Tl2TeCl4Br2 (I4/m)

Tl2TeCl4Br2 was modelled from Cs2TeCl4I2 (I4/m; itself a constructed crystal) by replacing Cs by Tl, then replacing I by Br.

HSE06: hybrid DFT (VASP), gave the structure
r2SCAN: meta-GGA DFT (VASP), relaxed for itself
PET-OMat-S: machine-learned potential, relaxed for itself

Computing times, on virtual CPUs of a shared Intel Xeon server
Method | k-points | One run
HSE06 (VASP) | 2×2×2 | not given
r2SCAN (VASP) | 5×5×5 | not given
GLLB-SC (GPAW) | 5×5×5 | 1.9 min on 2 CPUs
MN15-L (VASP) | 5×5×5 | not given
ωB97X (VASP) | 3×3×3 | not given
PET-OMat-S | n/a | under 1 s on 1 CPU
One run is the wall time to compute the 9-atom cell from scratch, at fixed geometry with those k-points, plus any analysis of its bands, orbitals and charges, which differs between methods. Semilocal runs correct the energies, forces and stresses of HSE06 (VASP) for a coarse k-mesh, and a single run's time leaves them out.

Spin-orbit coupling is left out of the properties listed below, though the crystal holds Te and Tl. The formation energy's elemental references include the Br2 molecule. The HSE06 k-mesh is coarse, which can put its gap about 0.05 eV off.

The crystal is tetragonal (I4/m). Its primitive cell in POSCAR format:
Tl2TeCl4Br2
1.0
-3.6622 3.6622 5.4606
3.6622 -3.6622 5.4606
3.6622 3.6622 -5.4606
Cl Te Br Tl
4 1 2 2
Direct
0.2943 0.8183 0.1126
0.7057 0.1817 0.8874
0.1817 0.2943 0.4759
0.8183 0.7057 0.5241
0 0 0
0.7519 0.7519 0
0.2481 0.2481 0
0.25 0.75 0.5
0.75 0.25 0.5

Tl has 4 Br at 3.66 and 4 Cl at 3.39 Å; Te has 2 Br at 2.71 and 4 Cl at 2.53 Å.

Band gap (eV): HSE06 gives 3.13, r2SCAN gives 2.53
Formation energy (eV/atom): HSE06 gives −0.794, r2SCAN gives −0.922, PET-OMat-S gives −0.945
Volume per atom (Å³): HSE06 gives 32.55, r2SCAN gives 30.71, PET-OMat-S gives 33.42
Harmonic-mean electron mass (m_e): r2SCAN gives 0.778
Harmonic-mean hole mass (m_e): r2SCAN gives 1.83

In HSE06 the gap is indirect; the valence edge is mainly Cl p and Br p; the conduction edge is mainly Te p and Br p. ωB97X typically makes a semiconductor's gap 4.2 eV too wide. The hybrid ωB97X in the program VASP disagrees on the band gap, giving 7.19 eV.

At 0 K, PET-OMat-S finds a vibration that is very soft or unstable.